Relaxed surfaces of BaAs4Ta18Mo16 (P4/mmm)

Miller indices refer to the conventional cell with roughly a = 4.6 Å, c = 32.9 Å. A slab's termination, or an adsorbate's site, needn't be the most stable one. Unless it was free, the lattice is the bulk crystal's, which may come from another functional.

A (001) slab (8 As, 2 Ba, 32 Mo and 36 Ta atoms), relaxed in r2SCAN+rVV10:
78
Lattice="6.4856 0 0 0 6.4856 0 0 0 48.6403" pbc="T T F"
Ba 0 0 8.14
As 1.618 1.618 10.298
As 4.868 1.618 10.298
As 1.618 4.868 10.298
As 4.868 4.868 10.298
Ta 3.243 0 11.526
Ta 0 3.243 11.526
Ta 3.243 3.243 11.506
Ta 0 0 11.633
Ta 1.629 1.629 13.253
Ta 4.856 1.629 13.253
Ta 1.629 4.856 13.253
Ta 4.856 4.856 13.253
Mo 0 0 14.776
Mo 3.243 0 14.775
Mo 0 3.243 14.775
Mo 3.243 3.243 14.77
Ta 1.621 1.621 16.403
Ta 4.865 1.621 16.403
Ta 1.621 4.865 16.403
Ta 4.865 4.865 16.403
Mo 0 0 18.004
Mo 3.243 0 18.005
Mo 0 3.243 18.005
Mo 3.243 3.243 18.001
Ta 1.622 1.622 19.562
Ta 4.864 1.622 19.562
Ta 1.622 4.864 19.562
Ta 4.864 4.864 19.562
Mo 0 0 21.21
Mo 3.243 0 21.212
Mo 0 3.243 21.212
Mo 3.243 3.243 21.208
Mo 1.621 1.621 22.703
Mo 4.864 1.621 22.703
Mo 1.621 4.864 22.703
Mo 4.864 4.864 22.703
Ta 0 0 24.32
Ta 3.243 0 24.32
Ta 0 3.243 24.32
Ta 3.243 3.243 24.32
Mo 1.622 1.622 25.938
Mo 4.864 1.622 25.938
Mo 1.622 4.864 25.938
Mo 4.864 4.864 25.938
Mo 0 0 27.432
Mo 3.243 0 27.429
Mo 0 3.243 27.429
Mo 3.243 3.243 27.43
Ta 1.621 1.621 29.078
Ta 4.864 1.621 29.078
Ta 1.621 4.864 29.078
Ta 4.864 4.864 29.078
Mo 0 0 30.64
Mo 3.243 0 30.635
Mo 0 3.243 30.635
Mo 3.243 3.243 30.637
Ta 1.622 1.622 32.238
Ta 4.863 1.622 32.238
Ta 1.622 4.863 32.238
Ta 4.863 4.863 32.238
Mo 0 0 33.87
Mo 3.243 0 33.865
Mo 0 3.243 33.865
Mo 3.243 3.243 33.864
Ta 1.614 1.614 35.388
Ta 4.872 1.614 35.388
Ta 1.614 4.872 35.388
Ta 4.872 4.872 35.388
Ta 3.243 3.243 37.007
Ta 0 0 37.134
Ta 3.243 0 37.115
Ta 0 3.243 37.115
As 1.625 1.625 38.342
As 4.861 1.625 38.342
As 1.625 4.861 38.342
As 4.861 4.861 38.342
Ba 3.243 3.243 40.5

A (001) slab with Ba beyond the crystal's formula (4 As, 2 Ba, 16 Mo and 18 Ta atoms), relaxed in r2SCAN+rVV10:
40
Lattice="4.586 0 0 0 4.586 0 0 0 48.6403" pbc="T T F"
Ba 0 0 8.014
As 2.293 0 10.27
As 0 2.293 10.27
Ta 2.293 2.293 11.518
Ta 0 0 11.582
Ta 2.293 0 13.257
Ta 0 2.293 13.257
Mo 0 0 14.776
Mo 2.293 2.293 14.778
Ta 2.293 0 16.405
Ta 0 2.293 16.405
Mo 0 0 18.006
Mo 2.293 2.293 18.01
Ta 2.293 0 19.564
Ta 0 2.293 19.564
Mo 0 0 21.21
Mo 2.293 2.293 21.213
Mo 2.293 0 22.705
Mo 0 2.293 22.705
Ta 0 0 24.32
Ta 2.293 2.293 24.32
Mo 2.293 0 25.935
Mo 0 2.293 25.935
Mo 0 0 27.43
Mo 2.293 2.293 27.427
Ta 2.293 0 29.076
Ta 0 2.293 29.076
Mo 0 0 30.634
Mo 2.293 2.293 30.631
Ta 2.293 0 32.235
Ta 0 2.293 32.235
Mo 0 0 33.865
Mo 2.293 2.293 33.863
Ta 2.293 0 35.383
Ta 0 2.293 35.383
Ta 0 0 37.058
Ta 2.293 2.293 37.122
As 2.293 0 38.37
As 0 2.293 38.37
Ba 0 0 40.627

A (001) slab with As4Mo16Ta18 beyond the crystal's formula (8 As, 1 Ba, 32 Mo and 36 Ta atoms), relaxed in r2SCAN+rVV10:
77
Lattice="4.586 0 0 0 4.586 0 0 0 76.6845" pbc="T T F"
As 2.293 0 7.977
As 0 2.293 7.977
Ta 0 0 9.166
Ta 2.293 2.293 9.166
Ta 2.293 0 10.886
Ta 0 2.293 10.886
Mo 0 0 12.412
Mo 2.293 2.293 12.413
Ta 2.293 0 14.036
Ta 0 2.293 14.036
Mo 0 0 15.636
Mo 2.293 2.293 15.636
Ta 2.293 0 17.194
Ta 0 2.293 17.194
Mo 0 0 18.842
Mo 2.293 2.293 18.841
Mo 2.293 0 20.333
Mo 0 2.293 20.333
Ta 2.293 2.293 21.949
Ta 0 0 21.951
Mo 2.293 0 23.563
Mo 0 2.293 23.563
Mo 0 0 25.058
Mo 2.293 2.293 25.054
Ta 2.293 0 26.703
Ta 0 2.293 26.703
Mo 0 0 28.261
Mo 2.293 2.293 28.258
Ta 2.293 0 29.86
Ta 0 2.293 29.86
Mo 0 0 31.489
Mo 2.293 2.293 31.486
Ta 2.293 0 33.006
Ta 0 2.293 33.006
Ta 0 0 34.677
Ta 2.293 2.293 34.737
As 2.293 0 35.96
As 0 2.293 35.96
Ba 0 0 38.342
As 2.293 0 40.725
As 0 2.293 40.725
Ta 2.293 2.293 41.948
Ta 0 0 42.008
Ta 2.293 0 43.678
Ta 0 2.293 43.678
Mo 0 0 45.195
Mo 2.293 2.293 45.199
Ta 2.293 0 46.825
Ta 0 2.293 46.825
Mo 0 0 48.424
Mo 2.293 2.293 48.427
Ta 2.293 0 49.981
Ta 0 2.293 49.981
Mo 0 0 51.626
Mo 2.293 2.293 51.63
Mo 2.293 0 53.122
Mo 0 2.293 53.122
Ta 0 0 54.734
Ta 2.293 2.293 54.736
Mo 2.293 0 56.352
Mo 0 2.293 56.352
Mo 0 0 57.842
Mo 2.293 2.293 57.843
Ta 2.293 0 59.49
Ta 0 2.293 59.49
Mo 0 0 61.049
Mo 2.293 2.293 61.049
Ta 2.293 0 62.649
Ta 0 2.293 62.649
Mo 0 0 64.272
Mo 2.293 2.293 64.272
Ta 2.293 0 65.799
Ta 0 2.293 65.799
Ta 0 0 67.519
Ta 2.293 2.293 67.518
As 2.293 0 68.708
As 0 2.293 68.708
